Relaxed structures: FrGaS2

In FrGaS2, every Ga atom was replaced by Al or In. Each began in the structure of FrGaS2, and the atoms and the lattice relaxed within its symmetry.

FrGaS2 (C2/c), relaxed in PBEsol (our DFT code):
{"group": "C2/c", "cell": {"a": 7.47, "b": 12.293, "c": 5.913, "beta": 112.91}, "sites": [["Fr", "4e", 0, 0.1436, 0.75], ["Ga", "4e", 0, 0.4968, 0.25], ["S", "8f", 0.1802, 0.4, 0.5939]]}

FrGaS2 (C2/c), relaxed in optB86b-vdW (VASP):
{"group": "C2/c", "cell": {"a": 7.414, "b": 12.296, "c": 5.95, "beta": 113.39}, "sites": [["Fr", "4e", 0, 0.1441, 0.75], ["Ga", "4e", 0, 0.497, 0.25], ["S", "8f", 0.1817, 0.3985, 0.5945]]}

FrGaS2 (C2/c), relaxed in r2SCAN+rVV10 (our DFT code):
{"group": "C2/c", "cell": {"a": 7.414, "b": 12.403, "c": 5.925, "beta": 113.21}, "sites": [["Fr", "4e", 0, 0.1451, 0.75], ["Ga", "4e", 0, 0.4974, 0.25], ["S", "8f", 0.1797, 0.4003, 0.5928]]}

FrGaS2 (C2/c), relaxed in MS1 (VASP):
{"group": "C2/c", "cell": {"a": 7.744, "b": 12.646, "c": 5.963, "beta": 112.0}, "sites": [["Fr", "4e", 0, 0.1455, 0.75], ["Ga", "4e", 0, 0.4954, 0.25], ["S", "8f", 0.1734, 0.4038, 0.5907]]}

FrAlS2 (C2/c), relaxed in PBEsol (our DFT code):
{"group": "C2/c", "cell": {"a": 7.519, "b": 12.372, "c": 5.786, "beta": 112.27}, "sites": [["Al", "4e", 0, 0.4974, 0.25], ["Fr", "4e", 0, 0.1454, 0.75], ["S", "8f", 0.1785, 0.4018, 0.5924]]}

FrAlS2 (C2/c), relaxed in r2SCAN+rVV10 (our DFT code):
{"group": "C2/c", "cell": {"a": 7.492, "b": 12.459, "c": 5.795, "beta": 112.42}, "sites": [["Al", "4e", 0, 0.4978, 0.25], ["Fr", "4e", 0, 0.1471, 0.75], ["S", "8f", 0.1773, 0.4025, 0.591]]}

FrAlS2 (C2/c), relaxed in MS1 (VASP):
{"group": "C2/c", "cell": {"a": 7.755, "b": 12.708, "c": 5.845, "beta": 111.68}, "sites": [["Al", "4e", 0, 0.4976, 0.25], ["Fr", "4e", 0, 0.1473, 0.75], ["S", "8f", 0.1711, 0.4055, 0.5881]]}

FrAlS2 (C2/c), relaxed in HSE06 (VASP):
{"group": "C2/c", "cell": {"a": 7.722, "b": 12.667, "c": 5.809, "beta": 111.69}, "sites": [["Al", "4e", 0, 0.4976, 0.25], ["Fr", "4e", 0, 0.1472, 0.75], ["S", "8f", 0.1721, 0.4051, 0.5887]]}

FrInS2 (C2/c), relaxed in PBEsol (our DFT code):
{"group": "C2/c", "cell": {"a": 8.154, "b": 11.915, "c": 6.435, "beta": 116.96}, "sites": [["Fr", "4e", 0, 0.1393, 0.25], ["In", "4e", 0, 0.4903, 0.75], ["S", "8f", 0.1899, 0.3929, 0.1213]]}

FrInS2 (C2/c), relaxed in optB86b-vdW (VASP):
{"group": "C2/c", "cell": {"a": 7.821, "b": 12.088, "c": 6.428, "beta": 115.36}, "sites": [["Fr", "4e", 0, 0.1417, 0.25], ["In", "4e", 0, 0.4908, 0.75], ["S", "8f", 0.1955, 0.3914, 0.1135]]}

FrInS2 (C2/c), relaxed in r2SCAN+rVV10 (our DFT code):
{"group": "C2/c", "cell": {"a": 7.787, "b": 12.21, "c": 6.4, "beta": 114.91}, "sites": [["Fr", "4e", 0, 0.1428, 0.25], ["In", "4e", 0, 0.4916, 0.75], ["S", "8f", 0.1936, 0.3932, 0.11]]}

FrInS2 (C2/c), relaxed in MS1 (VASP):
{"group": "C2/c", "cell": {"a": 8.559, "b": 12.232, "c": 6.52, "beta": 117.49}, "sites": [["Fr", "4e", 0, 0.1407, 0.25], ["In", "4e", 0, 0.4894, 0.75], ["S", "8f", 0.1824, 0.3965, 0.1234]]}

FrInS2 (C2/c), relaxed in HSE06 (VASP) (doubtful: it relaxed to a cell whose proportions differ from the given one's by over 8%):
{"group": "C2/c", "cell": {"a": 8.649, "b": 12.142, "c": 6.525, "beta": 118.35}, "sites": [["Fr", "4e", 0, 0.1401, 0.25], ["In", "4e", 0, 0.4905, 0.75], ["S", "8f", 0.1806, 0.3968, 0.1253]]}

FrAlS2 (C2/c), held on the lattice of FrGaS2, relaxed in r2SCAN (our DFT code):
{"group": "C2/c", "cell": {"a": 7.585, "b": 12.609, "c": 5.948, "beta": 112.69}, "sites": [["Al", "4e", 0, 0.4977, 0.25], ["Fr", "4e", 0, 0.1463, 0.75], ["S", "8f", 0.174, 0.4049, 0.5896]]}

FrAlS2 (C2/c), held on the lattice of FrGaS2, relaxed in PBEsol (our DFT code):
{"group": "C2/c", "cell": {"a": 7.471, "b": 12.291, "c": 5.913, "beta": 112.9}, "sites": [["Al", "4e", 0, 0.4973, 0.25], ["Fr", "4e", 0, 0.1449, 0.75], ["S", "8f", 0.1782, 0.402, 0.5922]]}

FrAlS2 (C2/c), held on the lattice of FrGaS2, relaxed in r2SCAN+rVV10 (our DFT code):
{"group": "C2/c", "cell": {"a": 7.411, "b": 12.414, "c": 5.926, "beta": 113.2}, "sites": [["Al", "4e", 0, 0.4977, 0.25], ["Fr", "4e", 0, 0.1473, 0.75], ["S", "8f", 0.1776, 0.4027, 0.5911]]}

FrAlS2 (C2/c), held on the lattice of FrGaS2, relaxed in MS1 (VASP):
{"group": "C2/c", "cell": {"a": 7.747, "b": 12.647, "c": 5.961, "beta": 112.02}, "sites": [["Al", "4e", 0, 0.4974, 0.25], ["Fr", "4e", 0, 0.1466, 0.75], ["S", "8f", 0.1705, 0.406, 0.5875]]}

FrAlS2 (C2/c), held on the lattice of FrGaS2, relaxed in HSE06 (VASP):
{"group": "C2/c", "cell": {"a": 7.693, "b": 12.634, "c": 5.951, "beta": 112.37}, "sites": [["Al", "4e", 0, 0.4975, 0.25], ["Fr", "4e", 0, 0.1466, 0.75], ["S", "8f", 0.1717, 0.4058, 0.5887]]}
